Relaxed structures from a DFT study of C on Ge's site at the extrinsic stacking fault on (111) in Ge (Fd-3m)

They can include metastable forms, forms that only their symmetry keeps from distorting, and reference structures, such as a clean host or a free molecule. Many lattices were held, and may come from another functional. Learned potentials proposed many of the starting structures, and made any amorphous part.

A periodic cell with the fault and a point defect at one site (1 C and 167 Ge atoms), relaxed in r2SCAN:
168
Lattice="12.0491 -6.9566 0 0 13.9131 0 0 0 22.9983" pbc="T T T"
Ge 0 0 2.089
Ge 6.031 -3.482 2.438
Ge 10.047 -3.474 2.434
Ge 4.017 -0.007 2.434
Ge 8.032 0 2.434
Ge 2.002 3.482 2.434
Ge 6.018 3.474 2.438
Ge 10.035 3.481 2.434
Ge 8.032 6.949 2.434
Ge 0 6.964 2.438
Ge 4.016 6.956 2.434
Ge 2.015 10.438 2.434
Ge 8.041 -4.642 3.25
Ge 1.966 -1.135 3.163
Ge 0 2.269 3.163
Ge 4.01 2.315 3.25
Ge 10.084 5.822 3.163
Ge 0.001 9.284 3.25
Ge 6.028 -1.162 3.252
Ge 10.042 -1.155 3.252
Ge 8.03 2.318 3.251
Ge 2.008 5.8 3.252
Ge 6.022 5.795 3.252
Ge 4.02 9.274 3.252
Ge 12.048 -4.676 5.651
Ge 8.033 -4.639 5.708
Ge 6.022 -1.158 5.709
Ge 10.038 -1.162 5.709
Ge 1.974 -1.141 5.651
Ge 4.014 2.318 5.708
Ge 8.034 2.318 5.708
Ge 2.008 5.795 5.709
Ge 6.024 5.799 5.709
Ge 10.073 5.816 5.651
Ge -0.001 9.276 5.708
Ge 4.013 9.275 5.709
Ge 10.044 -5.799 6.522
Ge 3.993 -2.306 6.495
Ge 8.03 -2.32 6.534
Ge 2.004 1.157 6.522
Ge 6.024 1.162 6.534
Ge 10.043 1.158 6.534
Ge -0.001 4.611 6.495
Ge 4.018 4.636 6.534
Ge 8.055 4.651 6.495
Ge 2.005 8.115 6.534
Ge 6.024 8.119 6.534
Ge 0 11.599 6.522
Ge 10.044 -5.799 9.008
Ge 4.005 -2.313 8.99
Ge 8.032 -2.319 9.016
Ge 2.004 1.157 9.008
Ge 6.025 1.16 9.016
Ge 10.04 1.158 9.016
Ge -0.001 4.625 8.99
Ge 4.016 4.638 9.016
Ge 8.043 4.644 8.99
Ge 2.008 8.115 9.016
Ge 6.023 8.116 9.016
Ge -0.001 11.598 9.008
Ge 12.048 -4.64 9.837
Ge 6.017 -1.164 9.833
Ge 10.046 -1.164 9.833
Ge 4.012 2.316 9.834
Ge 8.032 2.326 9.833
Ge 12.048 2.321 9.834
Ge 2 5.792 9.833
Ge 6.03 5.793 9.833
Ge 10.041 5.797 9.836
Ge 4.015 9.282 9.833
Ge 8.034 9.273 9.834
Ge 2.006 12.754 9.836
Ge 8.037 -4.64 12.292
Ge 2.01 -1.16 12.295
Ge 6.023 -1.164 12.295
Ge 10.048 -1.159 12.295
Ge 0.001 2.32 12.295
Ge 4.014 2.317 12.292
Ge 8.031 2.324 12.295
Ge 2.003 5.798 12.295
Ge 6.028 5.792 12.295
Ge 10.041 5.797 12.295
Ge 0.001 9.28 12.292
Ge 4.021 9.28 12.295
Ge 6.033 -3.483 13.13
Ge 10.041 -3.478 13.121
Ge 0 0 13.114
Ge 4.017 0 13.121
Ge 8.033 0 13.11
Ge 2.009 3.478 13.121
Ge 6.017 3.473 13.13
Ge 10.041 3.478 13.121
Ge 0 6.966 13.13
Ge 4.017 6.956 13.11
Ge 8.033 6.956 13.121
Ge 2.008 10.434 13.121
Ge 6.043 -3.488 15.621
Ge 10.044 -3.477 15.605
Ge 0.001 0 15.596
Ge 4.018 -0.003 15.605
Ge 8.034 0 15.596
Ge 2.008 3.479 15.605
Ge 6.009 3.468 15.621
Ge 10.04 3.479 15.605
Ge 0.002 6.976 15.621
Ge 4.018 6.956 15.596
Ge 8.034 6.954 15.605
Ge 2.012 10.436 15.605
Ge 2.01 -1.159 16.421
Ge 6.031 -1.163 16.427
Ge 10.044 -1.154 16.427
Ge 0.002 2.318 16.421
Ge 8.03 2.317 16.427
Ge 2.01 5.802 16.427
Ge 6.023 5.794 16.427
Ge 10.044 5.798 16.421
Ge 4.024 9.274 16.427
Ge 8.058 -4.651 16.462
Ge 3.996 2.306 16.461
Ge 0.002 9.302 16.461
Ge 8.073 -4.66 18.942
Ge 2.006 -1.157 18.879
Ge 6.029 -1.166 18.887
Ge 10.047 -1.155 18.887
Ge 0.002 2.313 18.879
Ge 3.98 2.297 18.941
Ge 8.028 2.32 18.887
Ge 2.005 5.802 18.887
Ge 6.024 5.791 18.887
Ge 10.047 5.799 18.879
Ge 0.002 9.319 18.941
Ge 4.025 9.276 18.887
Ge 4.015 -2.317 19.703
Ge 8.044 -2.323 19.707
Ge 6.019 1.154 19.707
Ge 10.043 1.169 19.707
Ge 0.002 4.634 19.703
Ge 4.01 4.633 19.707
Ge 8.038 4.64 19.703
Ge 2.011 8.126 19.707
Ge 6.035 8.111 19.708
Ge 10.103 -5.832 19.776
Ge 1.952 1.125 19.777
Ge 0.003 11.663 19.777
Ge 8.075 -2.359 22.162
Ge 4.025 -2.324 22.163
Ge 5.97 1.143 22.162
Ge 10.057 1.216 22.162
Ge 0.001 4.647 22.163
Ge 3.976 4.597 22.162
Ge 8.026 4.633 22.163
Ge 6.082 8.1 22.163
Ge 1.996 8.171 22.162
Ge 10.324 -5.96 22.272
Ge 1.728 0.997 22.273
Ge 0.001 11.92 22.272
Ge 10.101 -3.555 22.983
Ge 6.04 -3.486 22.978
C 0.002 0.001 22.976
Ge 3.922 -0.012 22.982
Ge 8.035 0.001 22.976
Ge 1.951 3.401 22.982
Ge 6.013 3.47 22.978
Ge 10.08 3.569 22.982
Ge 8.132 6.944 22.982
Ge 0.002 6.972 22.978
Ge 4.019 6.956 22.976
Ge 1.972 10.524 22.982
